Relaxed structures: P21/c Pb2O3(10-1) on P-4m2 AlInAs2(112) [zincblende (110)]

1 cell of Pb2O3(10-1) on 1 of AlInAs2(112), with [010] along [1-10]; the film is strained by +3.5% and −2.1% in the plane and −0.1% along its normal. The learned potential PET-MAD placed the film on the substrate, for up to three pairs of terminations. DFT then relaxed up to 6 Å on each side of the interface, with the rest of the substrate held and the rest of the film rigid, and the same atoms of each slab alone.

The interface (11 Al, 22 As, 11 In, 42 O and 28 Pb atoms), relaxed in r2SCAN+rVV10:
114
Lattice="5.8546 0 0 0 8.3105 0 0 0 57.6" pbc="T T F"
As 4.309 1.824 6.817
As 4.106 6.201 6.991
In 5.434 4.046 7.579
Al 5.421 8.14 7.623
In 2.947 1.926 9.095
Al 2.928 6.101 9.148
As 1.459 8.08 9.141
As 1.482 4.103 9.335
As 4.375 6.022 11.182
Al 5.842 4.028 11.312
In 5.83 8.201 11.318
As 4.35 2.053 11.35
As 1.464 3.958 13.277
Al 2.927 1.97 13.366
In 2.927 6.125 13.366
As 1.464 8.292 13.455
As 4.391 1.895 15.354
In 0 4.063 15.443
Al 0 8.218 15.443
As 4.391 6.23 15.532
As 1.464 8.144 17.432
In 2.927 2.001 17.521
Al 2.927 6.156 17.521
As 1.464 4.168 17.61
As 4.391 6.081 19.509
Al 0 4.093 19.598
In 0 8.249 19.598
As 4.391 2.106 19.687
As 1.464 4.019 21.587
Al 2.927 2.031 21.676
In 2.927 6.187 21.676
As 1.464 0.043 21.765
As 4.37 1.957 23.704
Al 5.844 8.274 23.749
In 0.003 4.117 23.75
As 4.415 6.283 23.803
As 1.479 8.107 25.717
In 2.747 2.041 25.791
Al 3.037 6.21 25.826
As 1.47 4.296 25.913
As 4.543 2.101 27.677
Al 5.768 4.232 27.823
In 5.849 8.185 27.854
As 4.216 6.159 27.962
O 4.024 1.925 29.428
O 0.566 3.903 29.407
O 0.724 0.435 29.806
Pb 2.812 4.106 30.167
Pb 2.74 8.11 30.646
Pb 5.757 2.224 30.811
Pb 5.642 5.999 30.991
O 2.003 5.906 31.388
O 1.858 2.591 31.723
O 4.857 3.96 31.716
O 4.648 1.158 32.426
O 1.857 8.253 32.888
O 4.978 6.549 33.216
Pb 2.774 1.791 33.571
Pb 2.734 6.072 33.653
Pb 5.744 0.055 34
Pb 5.74 4.02 34.011
O 3.542 3.53 34.468
O 0.832 1.895 34.701
O 3.867 0.538 35.101
O 0.941 7.409 35.688
O 3.759 6.053 36.086
O 0.611 4.415 36.33
Pb 2.824 3.948 36.788
Pb 2.839 7.883 36.808
Pb 5.719 1.812 37.211
Pb 5.706 6.183 37.182
O 2.077 1.338 37.667
O 4.785 8.011 37.905
O 1.753 6.649 38.301
O 4.681 5.219 38.892
O 1.86 3.86 39.292
O 5.006 2.22 39.532
Pb 2.794 1.75 39.988
Pb 2.78 5.69 40.011
Pb 5.767 3.988 40.386
Pb 5.753 7.924 40.41
O 3.541 7.458 40.87
O 0.832 5.818 41.106
O 3.867 4.461 41.507
O 0.941 3.022 42.093
O 3.759 1.666 42.491
O 0.611 0.028 42.736
Pb 2.839 3.496 43.214
Pb 2.824 7.872 43.193
Pb 5.706 1.796 43.588
Pb 5.719 5.735 43.616
O 2.077 5.262 44.072
O 4.785 3.623 44.31
O 1.753 2.261 44.706
O 4.681 0.832 45.297
O 1.86 7.783 45.698
O 5.031 6.091 45.873
Pb 2.791 5.679 46.388
Pb 2.766 1.274 46.46
Pb 5.763 7.855 46.735
Pb 5.672 3.515 46.843
O 3.485 2.997 47.428
O 0.752 1.376 47.553
O 3.893 8.239 47.835
O 1.142 6.849 48.274
O 4.04 5.463 48.815
O 0.683 3.77 49.191
Pb 2.929 3.579 49.739
Pb 3.03 7.338 49.661
Pb 0.119 5.745 49.787
Pb 0.126 1.289 49.875
O 2.224 0.856 50.242
O 4.999 7.461 50.573
O 2.011 5.775 50.759

The strained slab of P21/c Pb2O3(10-1) alone (42 O and 28 Pb atoms), relaxed in r2SCAN+rVV10:
70
Lattice="5.8546 0 0 0 8.3105 0 0 0 34.56" pbc="T T F"
O 0.691 3.933 6.74
O 3.543 2.273 6.907
O 0.486 0.568 7.257
Pb 2.577 0.13 7.61
Pb 2.582 3.973 7.716
Pb 5.634 6.109 7.734
Pb 5.515 2.379 7.833
O 1.994 5.933 8.307
O 4.523 4.251 8.682
O 1.581 2.849 9.215
O 4.656 1.463 9.647
O 1.948 0.024 9.932
O 5.051 6.719 10.056
Pb 2.876 6.199 10.639
Pb 2.793 1.853 10.759
Pb 5.79 0.123 11.01
Pb 5.766 4.032 11.102
O 3.544 3.609 11.616
O 0.834 1.923 11.781
O 3.87 0.566 12.182
O 0.943 7.438 12.768
O 3.762 6.082 13.166
O 0.614 4.443 13.411
Pb 2.826 3.977 13.868
Pb 2.841 7.911 13.889
Pb 5.721 1.84 14.291
Pb 5.709 6.211 14.262
O 2.079 1.367 14.747
O 4.788 8.039 14.985
O 1.756 6.677 15.381
O 4.684 5.247 15.972
O 1.863 3.888 16.373
O 5.009 2.248 16.613
Pb 2.796 1.778 17.069
Pb 2.783 5.718 17.092
Pb 5.77 4.016 17.466
Pb 5.756 7.952 17.491
O 3.543 7.486 17.95
O 0.834 5.846 18.186
O 3.87 4.489 18.587
O 0.943 3.05 19.173
O 3.762 1.694 19.572
O 0.614 0.056 19.816
Pb 2.841 3.524 20.294
Pb 2.826 7.9 20.273
Pb 5.709 1.824 20.668
Pb 5.721 5.763 20.696
O 2.079 5.29 21.153
O 4.788 3.652 21.39
O 1.756 2.29 21.787
O 4.684 0.86 22.377
O 1.863 7.811 22.778
O 5.033 6.12 22.953
Pb 2.769 1.302 23.541
Pb 2.794 5.707 23.469
Pb 5.765 7.883 23.816
Pb 5.674 3.543 23.923
O 3.487 3.025 24.508
O 0.755 1.404 24.633
O 3.895 8.267 24.915
O 1.145 6.877 25.354
O 4.042 5.491 25.895
O 0.686 3.798 26.271
Pb 3.032 7.367 26.741
Pb 2.931 3.607 26.82
Pb 0.122 5.773 26.867
Pb 0.128 1.318 26.956
O 2.227 0.884 27.322
O 5.002 7.489 27.653
O 2.013 5.803 27.839
